Relaxed structures: P63/m PrBr3(10-11) on Pbcn MgTe2O5(010)

2 cells of PrBr3(10-11) on 3 of MgTe2O5(010), with [2-1-1-3] along [101]; the film is strained by +2.9% and −3.8% in the plane and +0.7% along its normal. The learned potential PET-MAD placed the film on the substrate, for up to three pairs of terminations. DFT then relaxed up to 6 Å on each side of the interface, with the rest of the substrate held and the rest of the film rigid, and the same atoms of each slab alone.

The interface (60 Br, 24 Mg, 120 O, 20 Pr and 48 Te atoms), relaxed in r2SCAN+rVV10:
272
Lattice="5.9394 7.2171 0 -11.8787 7.2171 0 0 0 53.76" pbc="T T F"
O 0.073 1.145 6.751
O -4.457 3.613 6.802
O 1.482 3.613 6.802
O -8.987 6.09 6.755
O -3.048 6.09 6.755
O 2.891 6.09 6.755
O -5.866 8.362 6.751
O 0.073 8.362 6.751
O -4.457 10.83 6.802
Mg -7.425 7.225 7.106
Mg -1.486 7.225 7.106
Mg 4.454 7.225 7.106
Te 0.037 2.694 7.768
Te -3.013 4.534 7.761
Te 2.926 4.534 7.761
Te -5.902 9.911 7.768
Te 0.037 9.911 7.768
Te -3.013 11.751 7.761
O -2.03 1.411 8.375
O -6.882 5.818 8.371
O -0.942 5.818 8.371
O -7.969 8.628 8.375
O -2.03 8.628 8.375
O -6.882 13.036 8.371
O 1.053 2.221 9.301
O -4.027 4.995 9.301
O 1.913 4.995 9.301
O -4.887 9.438 9.301
O 1.053 9.438 9.301
O -4.026 12.212 9.301
Te -5.912 6.255 9.914
Te 0.027 6.255 9.914
Te -8.934 8.178 9.917
Te -2.995 8.178 9.917
Te 2.944 8.178 9.917
Te -5.912 13.472 9.914
O -7.421 7.222 10.843
O -1.482 7.222 10.843
O 4.457 7.222 10.843
O -2.704 2.546 10.854
Mg -4.455 3.606 10.908
Mg 1.484 3.606 10.908
O -6.207 4.669 10.85
O -0.268 4.669 10.85
O -8.643 9.764 10.854
O -2.704 9.764 10.854
Mg -4.455 10.823 10.908
O -6.207 11.886 10.85
Mg -1.485 3.609 12.141
Mg -7.424 10.826 12.141
Mg -1.485 10.826 12.141
O 0.295 2.534 12.241
O -3.265 4.683 12.241
O 2.674 4.683 12.241
O -10.394 7.217 12.194
O -4.454 7.217 12.194
O 1.485 7.217 12.194
O -5.644 9.751 12.241
O 0.295 9.751 12.241
O -3.265 11.9 12.241
Te 0.034 0.96 13.184
Te -8.944 6.257 13.184
Te -3.004 6.257 13.184
Te 2.935 6.257 13.184
Te -5.905 8.177 13.184
Te 0.035 8.177 13.184
O -1.88 2.232 13.709
O -7.029 4.985 13.709
O -1.09 4.985 13.709
O -7.819 9.449 13.709
O -1.88 9.449 13.709
O -7.029 12.202 13.709
O 1.09 1.376 14.671
O -4.059 5.841 14.671
O 1.88 5.841 14.671
O -4.85 8.594 14.671
O 1.09 8.594 14.671
O -4.059 13.058 14.671
Te -2.935 2.648 15.196
Te -5.974 4.569 15.196
Te -0.035 4.569 15.196
Te -8.874 9.865 15.196
Te -2.935 9.865 15.196
Te -5.974 11.786 15.196
O -6.235 6.142 16.139
O -0.295 6.142 16.139
O -8.614 8.292 16.139
O -2.674 8.292 16.139
O 3.265 8.292 16.139
O -6.235 13.359 16.139
O -1.485 3.609 16.186
Mg -10.394 7.217 16.239
Mg -4.454 7.217 16.239
Mg 1.485 7.217 16.239
O -7.424 10.826 16.186
O -1.485 10.826 16.186
Mg -7.424 7.217 17.435
Mg -1.485 7.217 17.435
Mg 4.455 7.217 17.435
O 0.295 1.075 17.535
O -4.455 3.609 17.488
O 1.485 3.609 17.488
O -9.204 6.142 17.535
O -3.265 6.142 17.535
O 2.674 6.142 17.535
O -5.644 8.292 17.535
O 0.295 8.292 17.535
O -4.455 10.826 17.488
Te 0.035 2.648 18.477
Te -3.004 4.569 18.477
Te 2.935 4.569 18.477
Te -5.905 9.865 18.477
Te 0.035 9.865 18.477
Te -3.004 11.786 18.477
O -1.88 1.376 19.002
O -7.029 5.841 19.002
O -1.09 5.841 19.002
O -7.819 8.594 19.002
O -1.88 8.594 19.002
O -7.029 13.058 19.002
O 1.09 2.232 19.964
O -4.059 4.985 19.964
O 1.88 4.985 19.964
O -4.85 9.449 19.964
O 1.09 9.449 19.964
O -4.059 12.202 19.964
Te -5.974 6.257 20.489
Te -0.034 6.257 20.489
Te -8.874 8.177 20.489
Te -2.935 8.177 20.489
Te 3.004 8.177 20.489
Te -5.974 13.474 20.489
O -2.674 2.534 21.432
O -6.235 4.683 21.432
O -0.295 4.683 21.432
O -8.614 9.751 21.432
O -2.674 9.751 21.432
O -6.235 11.9 21.432
Mg -4.455 3.609 21.532
Mg 1.485 3.609 21.532
O -7.424 7.217 21.479
O -1.485 7.217 21.479
O 4.455 7.217 21.479
Mg -4.455 10.826 21.532
Mg -7.399 10.832 22.747
Mg -1.51 10.8 22.733
O 0.289 2.551 22.82
Mg -1.47 3.631 22.765
O -3.231 4.689 22.818
O -10.403 7.215 22.812
O -4.44 7.245 22.792
O 1.523 7.233 22.809
O -5.634 9.759 22.83
O -3.29 11.896 22.806
O 2.745 4.685 22.864
O 0.246 9.743 22.851
Te -3.007 6.283 23.743
Te 0.001 0.977 23.758
Te -8.911 6.24 23.753
Te 2.964 6.281 23.788
Te 0.008 8.15 23.78
Te -5.961 8.197 23.78
O -1.933 2.309 24.338
O -7.124 4.86 24.28
O -0.871 5.053 24.297
O -7.738 9.497 24.317
O -1.914 9.342 24.543
O -6.932 12.293 24.603
O -4.013 5.827 25.237
O 0.974 1.41 25.277
O 1.917 5.859 25.275
O -4.935 8.607 25.299
O 0.994 8.575 25.296
O -3.991 13.054 25.28
Te -2.96 2.718 25.866
Te 0.005 4.546 25.855
Te -6.146 4.586 25.862
Te -8.665 9.879 25.931
Te -5.787 11.671 25.948
Te -2.949 9.778 26.044
O -6.425 6.286 26.48
Mg -4.641 7.146 26.627
Mg -10.3 7.271 26.613
O -1.577 3.823 26.704
Mg 1.584 7.24 26.713
O -8.573 8.221 26.685
O 3.219 8.361 26.799
O -0.187 6.162 26.873
O -7.104 10.562 26.872
O -1.669 10.985 26.915
O -2.84 8.153 27.04
O -5.776 13.069 27.261
Br 2.565 5.022 28.317
Br -4.208 5.437 28.508
Br 0.655 1.415 28.588
Br 0.176 9.147 28.604
Pr -1.626 6.691 28.655
Br -4.36 10.607 29.092
Br -1.38 3.857 29.703
Pr -5.882 13.135 29.71
Br -8.954 6.386 30.409
Pr -1.477 10.951 30.539
Pr 1.311 3.688 30.668
Br 0.391 6.535 30.849
Br -2.644 8.284 31.256
Br 3.529 5.878 31.432
Br -5.7 5.892 31.486
Br 0.155 1.063 31.924
Br -8.289 9.534 32.12
Br 0.627 9.632 32.235
Br -5.431 11.856 32.556
Br -2.528 4.797 32.77
Br -2.222 11.441 33.402
Br 0.826 4.292 33.509
Pr -9.568 6.965 33.592
Pr -0.731 6.994 33.618
Pr -5.161 4.709 34.208
Pr 3.748 4.709 34.208
Br -6.662 7.419 34.431
Br 2.247 7.419 34.431
Br -3.322 7.034 35.167
Br 5.587 7.034 35.167
Br -9.462 9.364 35.604
Br -0.553 9.364 35.604
Br -3.07 3.393 35.967
Br -6.04 10.61 35.967
Br -9.21 5.725 36.403
Br -0.301 5.725 36.403
Br -5.867 5.342 37.14
Br 3.042 5.342 37.14
Pr -7.373 8.052 37.364
Pr 1.536 8.052 37.364
Pr -2.973 5.773 37.964
Pr -5.943 12.99 37.964
Br -1.505 1.265 38.187
Br -4.474 8.482 38.187
Br -10.043 8.097 38.923
Br -1.134 8.097 38.923
Br -4.305 3.21 39.36
Br -7.274 10.427 39.36
Br -0.882 4.456 39.723
Br -3.852 11.673 39.723
Br -7.022 6.788 40.159
Br 1.887 6.788 40.159
Br -3.679 6.405 40.896
Br 5.23 6.405 40.896
Pr -2.215 1.899 41.12
Pr -5.185 9.116 41.12
Pr -9.681 6.814 41.749
Pr -0.772 6.814 41.749
Br 0.713 2.306 41.959
Br -2.257 9.523 41.959
Br -7.832 9.176 42.73
Br 1.077 9.176 42.73
Br -2.009 4.235 43.235
Br -4.979 11.452 43.235
Br -7.46 5.459 43.449
Br 1.45 5.459 43.449
Br -4.73 7.818 43.875
Br 4.179 7.818 43.875
Br -10.312 7.45 44.722
Br -1.403 7.45 44.722
Pr 0.227 3.019 44.978
Pr -2.743 10.236 44.978
Pr -7.31 7.872 45.428
Pr 1.599 7.872 45.428
Br -8.872 10.178 46.364
Br 0.037 10.178 46.364
Br -2.025 2.316 46.842
Br -4.995 9.533 46.842
Br -8.275 5.494 46.945
Br 0.634 5.494 46.945

The strained slab of P63/m PrBr3(10-11) alone (60 Br and 20 Pr atoms), relaxed in r2SCAN+rVV10:
80
Lattice="5.9394 7.2171 0 -11.8787 7.2171 0 0 0 32" pbc="T T F"
Br -10.943 8.329 6.823
Br -2.034 8.329 6.823
Br -5.242 4.274 6.945
Br -8.212 11.491 6.945
Br -1.409 3.651 7.479
Br -4.379 10.868 7.479
Pr -2.953 5.972 8.32
Pr -5.923 13.189 8.32
Pr 1.384 3.625 8.753
Pr -1.586 10.842 8.753
Br -8.86 6.401 8.997
Br 0.049 6.401 8.997
Br -5.527 6.067 9.844
Br 3.382 6.067 9.844
Br 0.167 1.172 10.273
Br -2.803 8.389 10.273
Br -8.279 9.614 10.468
Br 0.631 9.614 10.468
Br -2.465 4.675 10.991
Br -5.434 11.892 10.991
Br 0.868 4.326 11.724
Br -2.101 11.543 11.724
Pr -9.528 7.03 11.939
Pr -0.619 7.03 11.939
Pr -5.136 4.728 12.548
Pr 3.773 4.728 12.548
Br -6.637 7.437 12.771
Br 2.272 7.437 12.771
Br -3.296 7.052 13.507
Br 5.613 7.052 13.507
Br -9.437 9.382 13.944
Br -0.528 9.382 13.944
Br -3.045 3.411 14.308
Br -6.014 10.628 14.308
Br -9.185 5.743 14.743
Br -0.276 5.743 14.743
Br -5.841 5.36 15.48
Br 3.068 5.36 15.48
Pr -7.347 8.07 15.704
Pr 1.562 8.07 15.704
Pr -2.948 5.791 16.304
Pr -5.918 13.008 16.304
Br -1.479 1.283 16.527
Br -4.449 8.501 16.527
Br -10.018 8.115 17.263
Br -1.109 8.115 17.263
Br -4.279 3.228 17.7
Br -7.249 10.445 17.7
Br -0.857 4.474 18.063
Br -3.826 11.691 18.063
Br -6.997 6.806 18.499
Br 1.912 6.806 18.499
Br -3.654 6.423 19.236
Br 5.255 6.423 19.236
Pr -2.19 1.917 19.46
Pr -5.159 9.134 19.46
Pr -9.656 6.832 20.09
Pr -0.747 6.832 20.09
Br 0.738 2.324 20.299
Br -2.231 9.541 20.299
Br -7.807 9.194 21.071
Br 1.102 9.194 21.071
Br -1.984 4.253 21.575
Br -4.953 11.47 21.575
Br -7.434 5.477 21.789
Br 1.475 5.477 21.789
Br -4.704 7.836 22.215
Br 4.205 7.836 22.215
Br -10.287 7.468 23.062
Br -1.378 7.468 23.062
Pr 0.252 3.037 23.318
Pr -2.717 10.254 23.318
Pr -7.284 7.89 23.768
Pr 1.625 7.89 23.768
Br -8.846 10.196 24.704
Br 0.063 10.196 24.704
Br -2 2.334 25.182
Br -4.969 9.551 25.182
Br -8.249 5.512 25.286
Br 0.66 5.512 25.286
